Relaxed point defects in InGa3Te4 (Pm)

Each is one defect in a periodic cell, named by the atoms that it adds and removes. Nearby atoms may have rearranged, and its site needn't be the most stable one. Unless it was free, the lattice is the bulk crystal's, which may come from another functional.

Ga in place of one Te atom (Ga28In9Te35, charge -2, atomic moments summing to 0.5 μB), loosely relaxed in r2SCAN+rVV10:
72
Lattice="2.4023 0 -10.374 0 -12.4084 0 -17.7916 0 -0.1231" pbc="T T T"
Ga -8.989 -0.003 -9.859
Ga -0.303 -10.344 -9.63
Ga -9.121 -8.286 -9.567
Ga -0.314 -6.206 -9.63
Ga -9.119 -4.116 -9.567
Ga -0.306 -2.058 -9.631
Te 1.226 -12.406 -8.837
Te 1.209 -8.27 -8.822
Te 1.2 -4.136 -8.825
Te -12.847 -10.374 -8.687
Te -12.851 -2.04 -8.682
Te -7.692 -10.323 -8.58
Te -4.081 -8.284 -8.601
Te -12.928 -6.204 -8.605
Te -7.691 -6.202 -8.627
Te -4.083 -4.136 -8.602
Te -7.681 -2.084 -8.581
Te -4.086 -0.005 -8.583
Ga -11.048 -0.004 -8.468
Ga -2.389 -10.348 -8.377
Ga -11.245 -8.283 -8.391
Ga -2.405 -6.21 -8.394
Ga -11.243 -4.125 -8.391
Ga -2.39 -2.069 -8.378
Ga -8.801 -10.349 -6.167
Ga -8.77 -6.208 -6.177
Ga -8.794 -2.062 -6.166
In 0.226 -8.254 -6.117
In 0.222 -4.16 -6.119
In 0.274 -0.002 -6.12
Te -1.677 -10.35 -5.819
Te -10.456 -8.264 -5.83
Te -1.727 -6.21 -5.829
Te -10.449 -4.148 -5.832
Te -1.678 -2.061 -5.819
Te -10.461 -0.004 -5.819
Te -4.994 -12.407 -4.673
Te -13.639 -10.306 -4.728
Te -4.978 -8.292 -4.682
Te -4.977 -4.123 -4.687
Te -13.644 -2.104 -4.722
Te -13.64 -6.198 -4.636
In -6.94 -10.343 -4.359
In -15.539 -8.272 -4.36
In -6.892 -6.208 -4.378
In -15.548 -4.133 -4.357
In -6.932 -2.068 -4.361
In -15.479 0 -4.374
Ga -12.701 -10.531 -2.176
Ga -12.706 -1.874 -2.165
Ga -4.259 -12.403 -2.12
Ga -4.233 -8.29 -2.129
Ga -4.234 -4.119 -2.134
Ga -12.972 -6.198 -2.043
Ga -11.148 -12.407 -1.933
Te -2.527 -10.357 -1.908
Te -2.546 -6.203 -1.907
Te -2.537 -2.049 -1.909
Te -11.291 -8.23 -1.824
Te -11.283 -4.174 -1.822
Te -16.56 -8.307 -1.709
Te -7.815 -6.215 -1.659
Te -16.582 -4.117 -1.713
Te -16.509 -0.009 -1.731
Te -7.893 -10.362 -1.643
Te -7.876 -2.071 -1.643
Ga -14.88 -10.364 -0.987
Ga -14.886 -2.076 -0.987
Ga -6.323 -8.308 -0.881
Ga -15.111 -6.205 -0.894
Ga -6.318 -4.13 -0.879
Ga -6.35 -0.007 -0.866

Te in place of one In atom (Ga27In8Te37, charge +1), relaxed in r2SCAN+rVV10:
72
Lattice="2.4023 0 -10.374 0 -12.4084 0 -17.7916 0 -0.1231" pbc="T T T"
Ga -0.272 -10.34 -9.672
Ga -0.281 -6.203 -9.617
Ga -9.14 -4.128 -9.58
Ga -0.275 -2.06 -9.618
Ga -9.099 -12.391 -9.546
Ga -9.1 -8.272 -9.544
Te 1.241 -12.402 -8.824
Te 1.236 -8.273 -8.835
Te 1.227 -4.134 -8.793
Te -7.563 -10.328 -8.665
Te -4.043 -8.27 -8.669
Te -7.656 -6.186 -8.675
Te -7.656 -2.071 -8.684
Te -4.023 -0.009 -8.709
Te -4.058 -4.135 -8.631
Te -12.9 -10.34 -8.536
Te -12.885 -6.234 -8.546
Te -12.89 -2.039 -8.54
Ga -2.36 -10.339 -8.438
Ga -2.375 -6.203 -8.397
Ga -11.237 -4.134 -8.363
Ga -2.364 -2.076 -8.394
Ga -11.189 -12.382 -8.309
Ga -11.189 -8.3 -8.305
Ga -8.679 -10.327 -6.27
Ga -8.696 -6.159 -6.213
Ga -8.689 -2.104 -6.219
In 0.234 -12.401 -6.139
In 0.239 -8.281 -6.149
In 0.201 -4.141 -6.1
Te -1.689 -10.337 -5.865
Te -10.289 -12.398 -5.759
Te -1.71 -6.233 -5.82
Te -10.402 -4.13 -5.831
Te -1.709 -2.051 -5.809
Te -10.298 -8.271 -5.749
Te -4.849 -8.173 -4.857
Te -4.8 -0.133 -4.918
Te -4.853 -4.153 -4.711
Te -13.625 -10.339 -4.623
Te -13.637 -6.206 -4.637
Te -13.643 -2.064 -4.626
In -15.556 -8.276 -4.356
In -6.855 -6.139 -4.396
In -6.827 -2.139 -4.424
In -15.559 -12.4 -4.347
Te -6.644 -10.37 -4.303
In -15.563 -4.138 -4.327
Ga -4.237 -12.389 -2.227
Ga -4.245 -8.3 -2.18
Ga -13.004 -6.19 -2.052
Ga -4.181 -4.14 -2.131
Ga -12.996 -10.334 -2.04
Te -2.512 -10.341 -1.974
Ga -13.001 -2.07 -2.045
Te -2.533 -6.237 -1.9
Te -2.53 -2.044 -1.903
Te -11.315 -8.257 -1.803
Te -11.301 -4.132 -1.833
Te -11.312 0.001 -1.804
Te -16.611 -12.407 -1.678
Te -16.61 -8.279 -1.688
Te -7.805 -6.198 -1.71
Te -7.797 -2.083 -1.743
Te -16.607 -4.137 -1.65
Te -8.105 -10.336 -1.444
Ga -6.366 -12.345 -0.992
Ga -6.374 -8.341 -0.949
Ga -6.271 -4.14 -0.902
Ga -15.108 -10.343 -0.836
Ga -15.108 -6.221 -0.839
Ga -15.107 -2.057 -0.832

Te in place of one In atom (Ga27In8Te37, charge -1), relaxed in r2SCAN+rVV10:
72
Lattice="2.4023 0 -10.374 0 -12.4084 0 -17.7916 0 -0.1231" pbc="T T T"
Ga -9.146 -12.398 -9.595
Ga -9.146 -8.248 -9.581
Ga -0.263 -6.23 -9.637
Ga -9.142 -4.13 -9.58
Ga -0.275 -2.08 -9.573
Ga -0.248 -10.376 -9.546
Te 1.261 -8.289 -8.82
Te 1.24 -4.157 -8.818
Te -7.69 -10.325 -8.676
Te -7.643 -6.191 -8.721
Te -7.689 -2.059 -8.666
Te -12.886 -10.319 -8.609
Te -4.023 -8.31 -8.611
Te -12.934 -6.21 -8.59
Te -4.051 -4.183 -8.632
Te -12.863 -2.09 -8.631
Te -4.06 -0.02 -8.611
Te 1.24 -0.04 -8.62
Ga -11.229 -12.396 -8.369
Ga -2.338 -6.238 -8.377
Ga -11.221 -4.169 -8.353
Ga -2.392 -2.102 -8.375
Ga -2.344 -10.382 -8.318
Ga -11.221 -8.252 -8.34
Ga -8.722 -10.309 -6.195
Ga -8.666 -6.214 -6.229
Ga -8.723 -2.073 -6.186
In 0.332 -8.304 -6.087
In 0.247 -4.148 -6.117
In 0.104 -0.087 -6.006
Te -10.374 -12.397 -5.84
Te -10.373 -8.229 -5.817
Te -1.631 -6.257 -5.817
Te -10.369 -4.163 -5.825
Te -1.786 -2.17 -5.803
Te -1.67 -10.328 -5.732
Te -13.418 -2.088 -4.921
Te -13.426 -10.327 -4.822
Te -4.879 -8.291 -4.692
Te -13.653 -6.171 -4.678
Te -4.898 -4.146 -4.681
Te -4.908 -0.007 -4.691
In -6.832 -10.339 -4.408
In -15.369 -8.406 -4.414
In -6.812 -6.221 -4.407
In -15.491 -3.982 -4.407
In -6.833 -2.083 -4.397
Te -15.959 -0.635 -3.984
Ga -13.089 -10.422 -2.254
Ga -13.103 -1.982 -2.253
Ga -4.176 -8.285 -2.128
Ga -13.026 -6.204 -2.11
Ga -4.166 -4.155 -2.126
Ga -4.186 -0.014 -2.129
Te -2.474 -6.225 -1.911
Te -2.486 -2.07 -1.858
Te -11.324 -0.006 -1.851
Te -2.498 -10.363 -1.836
Te -16.584 -8.286 -1.789
Te -11.403 -8.31 -1.824
Te -16.599 -4.151 -1.751
Te -11.41 -4.081 -1.838
Te -7.79 -10.359 -1.693
Te -7.798 -6.234 -1.701
Te -7.782 -2.096 -1.681
Te -16.988 -12.352 -1.292
Ga -15.163 -10.402 -0.925
Ga -6.267 -8.295 -0.895
Ga -15.117 -6.22 -0.887
Ga -6.265 -4.176 -0.907
Ga -15.225 -1.985 -0.944
Ga -6.272 -0.018 -0.891

Te in place of one In atom (Ga27In8Te37, charge -3), loosely relaxed in r2SCAN+rVV10:
72
Lattice="2.4023 0 -10.374 0 -12.4084 0 -17.7916 0 -0.1231" pbc="T T T"
Ga -0.287 -10.306 -9.604
Ga -0.291 -6.138 -9.639
Ga -9.118 -4.193 -9.559
Ga -0.245 -2.101 -9.585
Ga -9.185 -0.042 -9.573
Ga -9.14 -8.339 -9.543
Te 1.349 -4.143 -8.897
Te 1.229 -12.391 -8.77
Te 1.24 -8.226 -8.828
Te -7.673 -6.269 -8.66
Te -7.703 -2.099 -8.693
Te -12.958 -10.379 -8.628
Te -3.962 -8.186 -8.574
Te -12.931 -6.247 -8.625
Te -4.044 -4.109 -8.606
Te -12.986 -2.182 -8.648
Te -3.911 -0.035 -8.632
Te -7.828 -10.411 -8.499
Ga -11.223 -4.195 -8.35
Ga -11.333 -0.105 -8.438
Ga -2.354 -10.301 -8.337
Ga -11.251 -8.31 -8.348
Ga -2.321 -6.138 -8.308
Ga -2.296 -2.102 -8.295
Ga -9.109 -10.522 -6.17
In 0.24 -8.21 -6.161
In 0.347 -4.104 -6.236
Ga -8.702 -2.059 -6.158
Ga -8.639 -6.304 -6.105
In 0.198 -0.005 -6.111
Te -10.69 -0.212 -5.915
Te -1.632 -10.289 -5.766
Te -10.507 -8.261 -5.809
Te -1.597 -6.113 -5.76
Te -10.336 -4.204 -5.84
Te -1.608 -2.138 -5.713
Te -4.304 -0.13 -4.855
Te -4.709 -8.238 -4.8
Te -13.632 -10.391 -4.659
Te -5.084 -3.965 -4.706
Te -13.55 -6.26 -4.646
Te -13.639 -2.137 -4.635
Te -7.419 -10.925 -4.422
In -15.523 -8.285 -4.421
In -6.646 -6.295 -4.404
In -15.518 -4.244 -4.427
In -6.842 -1.415 -4.442
In -15.55 -0.061 -4.391
Ga -4.241 -12.308 -2.273
Ga -4.285 -8.314 -2.252
Ga -4.26 -4.064 -2.205
Ga -12.964 -10.379 -2.085
Ga -12.945 -6.248 -2.063
Ga -12.961 -2.112 -2.071
Te -2.479 -10.296 -1.853
Te -2.617 -6.18 -1.894
Te -11.27 -8.319 -1.817
Te -16.608 -4.209 -1.777
Te -11.263 -4.174 -1.827
Te -2.57 -2.008 -1.831
Te -11.281 -0.034 -1.84
Te -16.582 -8.31 -1.747
Te -7.757 -6.209 -1.726
Te -7.786 -1.994 -1.723
Te -16.578 -0.058 -1.706
Ga -6.332 -12.259 -0.955
Ga -15.088 -10.377 -0.895
Te -8.05 -10.283 -0.939
Ga -6.316 -8.341 -0.882
Ga -15.087 -6.241 -0.903
Ga -6.307 -4.087 -0.918
Ga -15.102 -2.167 -0.91

Te in place of one In atom (Ga27In8Te37, charge -2, atomic moments summing to 0.6 μB), relaxed in r2SCAN+rVV10:
72
Lattice="2.4023 0 -10.374 0 -12.4084 0 -17.7916 0 -0.1231" pbc="T T T"
Ga -0.279 -10.306 -9.636
Ga -0.295 -6.146 -9.646
Ga -9.124 -4.187 -9.553
Ga -0.264 -2.074 -9.61
Ga -9.171 -0.04 -9.561
Ga -9.13 -8.341 -9.519
Te 1.31 -4.126 -8.882
Te 1.231 -12.388 -8.795
Te 1.232 -8.225 -8.836
Te -7.67 -6.261 -8.659
Te -7.7 -2.097 -8.67
Te -12.961 -10.384 -8.609
Te -3.985 -8.214 -8.6
Te -12.913 -6.258 -8.597
Te -4.053 -4.117 -8.62
Te -12.971 -2.164 -8.628
Te -3.942 -0.015 -8.629
Te -7.74 -10.416 -8.527
Ga -2.342 -10.303 -8.358
Ga -11.315 -0.086 -8.414
Ga -11.242 -8.334 -8.322
Ga -2.339 -6.153 -8.334
Ga -11.224 -4.191 -8.337
Ga -2.322 -2.095 -8.328
Ga -8.986 -10.495 -6.169
In 0.241 -8.203 -6.163
In 0.314 -4.132 -6.212
Ga -8.729 -2.056 -6.156
Ga -8.635 -6.282 -6.112
In 0.216 -0.005 -6.128
Te -10.636 -0.148 -5.888
Te -1.62 -10.294 -5.791
Te -10.448 -8.283 -5.786
Te -1.636 -6.132 -5.778
Te -10.343 -4.198 -5.823
Te -1.621 -2.121 -5.759
Te -4.47 -0.073 -4.89
Te -4.717 -8.229 -4.824
Te -5.036 -3.998 -4.715
Te -13.637 -10.376 -4.649
Te -13.565 -6.249 -4.644
Te -13.626 -2.119 -4.636
In -15.532 -8.278 -4.408
In -6.655 -6.296 -4.41
In -15.518 -4.209 -4.413
In -6.836 -1.607 -4.413
In -15.548 -0.051 -4.383
Te -7.382 -10.931 -4.255
Ga -4.248 -12.311 -2.28
Ga -4.269 -8.305 -2.275
Ga -4.239 -4.079 -2.201
Ga -12.984 -10.376 -2.071
Ga -12.96 -6.24 -2.058
Ga -12.969 -2.112 -2.065
Te -2.487 -10.303 -1.89
Te -2.591 -6.183 -1.902
Te -2.566 -2.006 -1.864
Te -11.29 -8.317 -1.792
Te -16.608 -4.202 -1.756
Te -11.272 -4.173 -1.818
Te -11.296 -0.03 -1.829
Te -16.591 -8.306 -1.737
Te -7.762 -6.206 -1.736
Te -7.783 -2.014 -1.703
Te -16.593 -0.059 -1.706
Te -8.053 -10.287 -1.103
Ga -6.325 -12.289 -0.934
Ga -15.108 -10.38 -0.882
Ga -6.305 -8.32 -0.907
Ga -15.093 -6.244 -0.883
Ga -6.292 -4.105 -0.92
Ga -15.105 -2.154 -0.897

Te in place of one Ga atom (Ga26In9Te37, charge +1), relaxed in r2SCAN+rVV10:
72
Lattice="2.4023 0 -10.374 0 -12.4084 0 -17.7916 0 -0.1231" pbc="T T T"
Ga -0.265 -10.337 -9.647
Ga -0.268 -6.211 -9.648
Ga -9.128 -4.135 -9.566
Ga -0.262 -2.053 -9.645
Ga -9.043 -12.366 -9.522
Ga -9.054 -8.309 -9.5
Te -7.327 -10.339 -8.963
Te 1.254 -12.401 -8.825
Te 1.252 -8.272 -8.834
Te 1.246 -4.135 -8.849
Te -4.034 -8.269 -8.65
Te -4.019 -0.012 -8.657
Te -12.893 -6.221 -8.608
Te -7.664 -6.189 -8.612
Te -4.044 -4.138 -8.615
Te -12.895 -2.054 -8.614
Te -7.656 -2.079 -8.637
Te -12.888 -10.344 -8.508
Ga -2.35 -10.34 -8.402
Ga -2.35 -6.199 -8.397
Ga -11.239 -4.136 -8.381
Ga -2.342 -2.083 -8.394
Ga -11.188 -8.274 -8.274
Ga -11.187 0 -8.315
Te -8.872 -10.327 -6.319
In 0.244 -8.281 -6.156
In 0.22 -4.137 -6.175
Ga -8.687 -2.145 -6.166
In 0.239 -12.402 -6.147
Ga -8.709 -6.122 -6.146
Te -1.681 -10.338 -5.831
Te -1.674 -6.218 -5.828
Te -10.441 -4.124 -5.831
Te -1.677 -2.06 -5.82
Te -10.538 -0.241 -5.679
Te -10.564 -8.016 -5.625
Te -4.957 -8.25 -4.769
Te -4.947 -0.025 -4.778
Te -13.636 -6.196 -4.662
Te -4.885 -4.142 -4.709
Te -13.635 -2.066 -4.66
Te -13.609 -10.339 -4.614
In -15.551 -12.393 -4.363
In -15.548 -8.284 -4.37
In -6.84 -6.157 -4.354
In -15.569 -4.131 -4.395
In -6.83 -2.12 -4.362
In -6.746 -10.348 -4.29
Ga -4.195 -12.397 -2.186
Ga -4.196 -8.282 -2.183
Ga -13 -6.179 -2.075
Ga -4.173 -4.137 -2.144
Ga -12.995 -2.087 -2.077
Ga -12.995 -10.34 -2.03
Te -2.496 -10.34 -1.938
Te -2.499 -6.221 -1.931
Te -2.5 -2.051 -1.928
Te -11.336 -8.249 -1.772
Te -11.288 -4.135 -1.828
Te -11.327 -0.018 -1.795
Te -16.598 -12.4 -1.69
Te -7.853 -10.345 -1.715
Te -16.593 -8.283 -1.698
Te -7.8 -6.2 -1.671
Te -16.621 -4.139 -1.722
Te -7.797 -2.084 -1.679
Ga -6.277 -8.274 -0.921
Ga -15.112 -6.201 -0.889
Ga -6.251 -4.143 -0.882
Ga -15.112 -2.077 -0.894
Ga -6.277 -0.009 -0.926
Ga -15.098 -10.342 -0.815

Te in place of one Ga atom (Ga26In9Te37, charge -1), relaxed in r2SCAN+rVV10:
72
Lattice="2.4023 0 -10.374 0 -12.4084 0 -17.7916 0 -0.1231" pbc="T T T"
Ga -0.256 -10.353 -9.642
Ga -0.26 -6.195 -9.631
Ga -0.257 -2.081 -9.639
Ga -9.072 -12.352 -9.505
Ga -9.009 -8.37 -9.494
Ga -9.141 -4.133 -9.517
Te -7.236 -10.419 -9.248
Te 1.242 -8.274 -8.813
Te 1.249 -4.14 -8.775
Te 1.248 -0.013 -8.802
Te -4.042 -8.291 -8.691
Te -4.018 -0.02 -8.711
Te -12.834 -6.261 -8.571
Te -7.708 -6.204 -8.578
Te -4.06 -4.153 -8.649
Te -7.705 -2.066 -8.573
Te -12.837 -2.013 -8.58
Te -12.894 -10.342 -8.51
Ga -2.357 -10.353 -8.426
Ga -2.369 -6.215 -8.423
Ga -2.358 -2.101 -8.422
Ga -11.234 -4.128 -8.311
Ga -11.121 -8.345 -8.176
Ga -11.112 -12.333 -8.137
Te -8.305 -9.69 -6.607
In 0.229 -8.282 -6.129
Ga -8.827 -6.239 -6.113
In 0.191 -4.147 -6.11
Ga -8.865 -1.998 -6.124
In 0.221 -0.025 -6.122
Te -1.69 -10.354 -5.853
Te -1.703 -6.224 -5.852
Te -10.425 -4.128 -5.781
Te -1.723 -2.076 -5.843
Te -10.612 -0.151 -5.599
Te -10.643 -8.105 -5.538
Te -4.867 -0.075 -4.806
Te -4.772 -8.202 -4.728
Te -13.729 -6.161 -4.651
Te -4.935 -4.147 -4.728
Te -13.722 -2.128 -4.651
Te -13.676 -10.36 -4.624
In -6.621 -10.318 -4.484
In -6.84 -6.251 -4.436
In -6.886 -2.091 -4.449
In -15.573 -8.281 -4.335
In -15.669 -4.125 -4.28
In -15.581 -0.029 -4.328
Ga -4.128 -8.264 -2.17
Ga -4.187 -4.145 -2.177
Ga -4.171 -0.002 -2.226
Ga -13.049 -6.17 -2.078
Ga -13.045 -2.104 -2.086
Ga -13.019 -10.361 -2.044
Te -2.459 -10.354 -1.923
Te -7.764 -10.345 -1.892
Te -2.456 -6.188 -1.904
Te -2.489 -2.073 -1.923
Te -11.399 -8.241 -1.789
Te -11.324 -4.141 -1.796
Te -11.378 -0.048 -1.801
Te -16.603 -8.295 -1.663
Te -7.782 -6.231 -1.702
Te -7.787 -2.084 -1.704
Te -16.615 -0.008 -1.661
Te -16.68 -4.148 -1.61
Ga -6.245 -8.296 -0.971
Ga -6.265 -0.006 -0.995
Ga -6.267 -4.156 -0.924
Ga -15.097 -10.362 -0.789
Ga -15.127 -6.203 -0.84
Ga -15.122 -2.093 -0.838

Te in place of one Ga atom (Ga26In9Te37, charge -3), loosely relaxed in r2SCAN+rVV10:
72
Lattice="2.4023 0 -10.374 0 -12.4084 0 -17.7916 0 -0.1231" pbc="T T T"
Te -10.044 -0.16 -9.928
Ga -0.294 -6.233 -9.661
Ga -0.288 -10.326 -9.614
Ga -9.039 -8.438 -9.57
Ga -0.324 -2.079 -9.628
Ga -9.027 -3.972 -9.505
Te 1.19 -4.158 -8.857
Te 1.246 -8.263 -8.833
Te 1.204 -0.014 -8.832
Te -13.095 -10.294 -8.663
Te -7.777 -6.219 -8.7
Te -4.054 -12.4 -8.552
Te -4.045 -8.252 -8.585
Te -12.797 -6.235 -8.644
Te -4.057 -4.177 -8.578
Te -13.22 -2.28 -8.601
Te -7.392 -10.178 -8.523
Ga -11.211 -8.405 -8.451
Te -7.339 -2.244 -8.496
Ga -2.369 -10.324 -8.353
Ga -2.351 -6.209 -8.405
Ga -11.217 -4.065 -8.418
Ga -2.396 -2.083 -8.356
Ga -11.728 -0.128 -8.084
Ga -8.703 -10.371 -6.306
Ga -8.664 -2.126 -6.276
Ga -8.788 -6.243 -6.243
In 0.283 -8.232 -6.12
In 0.256 -4.162 -6.142
In 0.274 -0.009 -6.104
Te -10.422 -8.34 -5.882
Te -10.407 -4.139 -5.852
Te -10.337 -0.063 -5.871
Te -1.637 -10.326 -5.801
Te -1.69 -6.207 -5.836
Te -1.659 -2.078 -5.804
Te -13.701 -10.277 -4.876
Te -4.986 -8.318 -4.686
Te -13.589 -6.198 -4.66
Te -4.979 -4.148 -4.664
Te -13.627 -2.092 -4.66
Te -4.977 -0.015 -4.647
In -6.966 -10.378 -4.36
In -6.915 -6.233 -4.416
In -15.498 -4.131 -4.402
In -15.471 -0.016 -4.367
In -15.555 -8.216 -4.294
In -6.939 -2.079 -4.333
Te -11.074 -12.326 -2.482
Ga -12.788 -10.324 -2.371
Ga -4.251 -12.405 -2.106
Ga -4.225 -8.292 -2.146
Ga -4.22 -4.155 -2.125
Ga -12.949 -6.119 -2.047
Te -2.519 -10.357 -1.892
Te -11.243 -8.194 -1.86
Te -2.518 -6.227 -1.933
Te -2.537 -2.059 -1.9
Ga -12.863 -1.839 -1.903
Te -16.64 -4.214 -1.784
Te -11.277 -4.039 -1.783
Te -16.477 -12.404 -1.709
Te -16.497 -8.348 -1.688
Te -7.8 -6.209 -1.664
Te -7.844 -10.331 -1.606
Te -7.841 -2.075 -1.592
Ga -6.287 -8.285 -0.862
Ga -15.11 -6.265 -0.935
Ga -6.293 -4.136 -0.856
Ga -15.103 -2.172 -0.918
Ga -6.331 -12.403 -0.836
Ga -14.402 -10.981 -0.663

Te in place of one Ga atom (Ga26In9Te37, charge -2, atomic moments summing to 0.6 μB), relaxed in r2SCAN+rVV10:
72
Lattice="2.4023 0 -10.374 0 -12.4084 0 -17.7916 0 -0.1231" pbc="T T T"
Ga -0.252 -10.356 -9.644
Ga -0.253 -6.19 -9.627
Ga -0.259 -2.091 -9.644
Ga -9.072 -12.337 -9.53
Ga -9.05 -8.386 -9.477
Ga -9.132 -4.142 -9.505
Te -7.302 -10.389 -9.419
Te 1.248 -8.276 -8.814
Te 1.26 -4.138 -8.776
Te 1.246 -0.02 -8.809
Te -4.044 -8.303 -8.677
Te -4.036 -0.009 -8.697
Te -12.858 -6.251 -8.579
Te -7.721 -6.225 -8.563
Te -4.057 -4.152 -8.648
Te -7.699 -2.053 -8.589
Te -12.844 -2.026 -8.577
Te -12.905 -10.351 -8.518
Ga -2.352 -10.357 -8.427
Ga -2.369 -6.225 -8.431
Ga -2.366 -2.088 -8.437
Ga -11.233 -4.137 -8.304
Ga -11.109 -12.34 -8.17
Ga -11.146 -8.339 -8.165
Te -8.124 -9.711 -6.45
In 0.241 -8.277 -6.126
Ga -8.868 -6.337 -6.101
In 0.2 -4.123 -6.119
Ga -8.868 -1.981 -6.141
In 0.228 -0.026 -6.124
Te -1.681 -10.353 -5.857
Te -1.687 -6.213 -5.867
Te -1.727 -2.067 -5.862
Te -10.39 -4.13 -5.786
Te -10.833 -8.024 -5.581
Te -10.611 -0.123 -5.638
Te -4.782 -0.125 -4.784
Te -4.662 -8.157 -4.693
Te -13.761 -6.129 -4.656
Te -4.958 -4.165 -4.722
Te -13.751 -2.139 -4.666
Te -13.676 -10.356 -4.624
In -6.854 -6.317 -4.452
In -6.883 -2.072 -4.461
In -6.461 -10.316 -4.432
In -15.566 -8.272 -4.325
In -15.583 -0.025 -4.321
In -15.715 -4.132 -4.245
Ga -4.196 -4.153 -2.183
Ga -4.158 -0.033 -2.206
Ga -4.103 -8.239 -2.142
Ga -13.082 -6.168 -2.078
Ga -13.064 -2.115 -2.106
Ga -13.014 -10.352 -2.043
Te -2.462 -10.361 -1.919
Te -7.709 -10.35 -1.898
Te -2.432 -6.165 -1.888
Te -2.471 -2.099 -1.92
Te -11.427 -8.216 -1.794
Te -11.345 -4.149 -1.798
Te -11.407 -0.068 -1.833
Te -16.605 -8.288 -1.661
Te -7.785 -6.246 -1.693
Te -7.786 -2.086 -1.702
Te -16.622 -0.005 -1.663
Te -16.736 -4.121 -1.594
Ga -6.23 -8.295 -0.958
Ga -6.257 -0.012 -0.982
Ga -6.275 -4.167 -0.926
Ga -15.095 -10.359 -0.788
Ga -15.159 -6.167 -0.835
Ga -15.128 -2.097 -0.833
